Relaxed structures: R-3m RbLaO2(0001) on I-42d AgInTe2(001)

10 cells of RbLaO2(0001) on 3 of AgInTe2(001), with [1-100] along [100]; the film is strained by +4.7% and +0.8% in the plane and −1.9% along its normal. The learned potential PET-MAD placed the film on the substrate, for up to three pairs of terminations. DFT then relaxed up to 6 Å on each side of the interface, with the rest of the substrate held and the rest of the film rigid, and the same atoms of each slab alone.

The strained slab of R-3m RbLaO2(0001) alone (30 La, 60 O and 30 Rb atoms), relaxed in r2SCAN+rVV10:
120
Lattice="6.4964 0 0 0 19.4892 0 0 0 32" pbc="T T F"
Rb 5.511 0.814 6.749
Rb 5.511 4.711 6.749
Rb 5.511 8.609 6.749
Rb 5.511 12.507 6.749
Rb 5.511 16.405 6.749
O 0.123 2.762 8.39
O 0.123 6.66 8.39
O 0.123 10.558 8.39
O 0.123 14.456 8.39
O 0.123 18.354 8.39
O 3.616 0.814 8.627
O 3.616 4.712 8.627
O 3.616 8.61 8.627
O 3.616 12.508 8.627
O 3.616 16.405 8.627
La 1.374 0.815 9.534
La 1.374 4.713 9.534
La 1.374 8.611 9.534
La 1.374 12.509 9.534
La 1.374 16.407 9.534
La 4.598 2.764 9.748
La 4.598 6.661 9.748
La 4.598 10.559 9.748
La 4.598 14.457 9.748
La 4.598 18.355 9.748
O 2.359 2.763 10.74
O 2.359 6.661 10.74
O 2.359 10.558 10.74
O 2.359 14.456 10.74
O 2.359 18.354 10.74
O 5.765 0.814 10.836
O 5.765 4.712 10.836
O 5.765 8.61 10.836
O 5.765 12.508 10.836
O 5.765 16.405 10.836
Rb 3.527 0.814 12.819
Rb 0.279 2.763 12.819
Rb 3.527 4.712 12.819
Rb 0.279 6.66 12.819
Rb 3.527 8.609 12.819
Rb 0.279 10.558 12.819
Rb 3.527 12.507 12.819
Rb 0.279 14.456 12.819
Rb 3.527 16.405 12.819
Rb 0.279 18.354 12.819
O 1.362 0.814 14.853
O 4.61 2.763 14.853
O 1.362 4.711 14.853
O 4.61 6.66 14.853
O 1.362 8.609 14.853
O 4.61 10.558 14.853
O 1.362 12.507 14.853
O 4.61 14.456 14.853
O 1.362 16.405 14.853
O 4.61 18.354 14.853
La 5.693 0.814 16.002
La 2.445 2.763 16.002
La 5.693 4.712 16.002
La 2.445 6.66 16.002
La 5.693 8.609 16.002
La 2.445 10.558 16.002
La 5.693 12.507 16.002
La 2.445 14.456 16.002
La 5.693 16.405 16.002
La 2.445 18.354 16.002
O 3.528 0.813 17.15
O 0.28 2.762 17.15
O 3.528 4.711 17.15
O 0.28 6.66 17.15
O 3.528 8.609 17.15
O 0.28 10.558 17.15
O 3.528 12.507 17.15
O 0.28 14.455 17.15
O 3.528 16.404 17.15
O 0.28 18.353 17.15
Rb 1.362 0.814 19.184
Rb 4.61 2.763 19.184
Rb 1.362 4.712 19.184
Rb 4.61 6.66 19.184
Rb 1.362 8.609 19.184
Rb 4.61 10.558 19.184
Rb 1.362 12.507 19.184
Rb 4.61 14.456 19.184
Rb 1.362 16.405 19.184
Rb 4.61 18.354 19.184
O 5.625 0.807 21.143
O 5.625 4.705 21.143
O 5.625 8.603 21.143
O 5.625 12.501 21.143
O 5.625 16.399 21.143
O 2.511 2.756 21.224
O 2.511 6.654 21.224
O 2.511 10.551 21.224
O 2.511 14.449 21.224
O 2.511 18.347 21.224
La 0.288 2.758 22.258
La 0.288 6.656 22.258
La 0.288 10.554 22.258
La 0.288 14.451 22.258
La 0.288 18.349 22.258
La 3.513 0.807 22.448
La 3.513 4.705 22.448
La 3.513 8.603 22.448
La 3.513 12.501 22.448
La 3.513 16.399 22.448
O 1.282 0.807 23.361
O 1.282 4.704 23.361
O 1.282 8.602 23.361
O 1.282 12.5 23.361
O 1.282 16.398 23.361
O 4.734 2.758 23.565
O 4.734 6.656 23.565
O 4.734 10.554 23.565
O 4.734 14.452 23.565
O 4.734 18.35 23.565
Rb 5.866 0.809 25.3
Rb 5.866 4.707 25.3
Rb 5.866 8.604 25.3
Rb 5.866 12.502 25.3
Rb 5.866 16.4 25.3
